Relaxed surfaces of Lu2W3O12 (R-3c)

Miller indices refer to the conventional cell with roughly a = 9.8 Å, c = 25.2 Å. A slab's termination, or an adsorbate's site, needn't be the most stable one. Unless it was free, the lattice is the bulk crystal's, which may come from another functional.

A (01-12) slab (8 Lu, 48 O and 12 W atoms), relaxed in r2SCAN:
68
Lattice="9.8636 0 0 0 10.2269 0 0 0 29.2992" pbc="T T F"
O 5.71 2.337 7.654
O 9.085 7.45 7.654
W 6.416 1.712 9.079
O 8.192 2.051 9.083
W 8.379 6.825 9.079
O 6.603 7.164 9.083
O 8.703 5.051 9.175
O 6.092 10.165 9.175
Lu 9.744 3.298 9.802
Lu 5.052 8.412 9.802
O 1.703 4.554 9.878
O 3.229 9.668 9.878
O 1.23 1.576 9.997
O 3.702 6.689 9.997
O 5.662 2.52 10.497
O 9.134 7.633 10.497
W 2.223 0.445 10.942
W 2.709 5.558 10.942
O 9.273 3.487 11.853
O 3.749 4.507 11.926
O 5.523 8.6 11.853
O 1.183 9.62 11.926
O 3.283 1.371 12.021
O 1.649 6.484 12.021
Lu 4.938 2.765 12.503
Lu 9.857 7.879 12.503
O 6.111 0.943 13.072
O 6.685 3.969 13.091
O 8.684 6.057 13.072
O 8.11 9.083 13.091
W 8.42 4.313 13.196
W 6.375 9.427 13.196
O 4.13 2.813 14.564
O 0.802 7.926 14.564
O 9.062 3.728 14.735
O 5.734 8.842 14.735
W 3.488 2.228 16.103
W 1.443 7.341 16.103
O 3.752 0.484 16.228
O 1.754 2.571 16.208
O 1.18 5.598 16.228
O 3.178 7.685 16.208
Lu 0.007 3.776 16.797
Lu 4.925 8.889 16.797
O 6.581 0.057 17.279
O 8.215 5.17 17.279
O 8.681 2.034 17.373
O 4.341 3.054 17.447
O 6.114 7.147 17.373
O 0.591 8.167 17.447
W 7.641 0.983 18.357
W 7.154 6.096 18.357
O 0.73 4.021 18.803
O 4.202 9.135 18.803
O 6.162 4.965 19.302
O 8.634 10.078 19.302
O 6.634 1.987 19.421
O 8.161 7.1 19.421
Lu 4.812 3.243 19.497
Lu 0.12 8.356 19.497
O 3.771 1.49 20.124
O 1.16 6.603 20.124
O 3.261 4.49 20.216
W 1.484 4.829 20.221
O 1.671 9.604 20.216
W 3.447 9.943 20.221
O 0.778 4.204 21.645
O 4.154 9.318 21.645
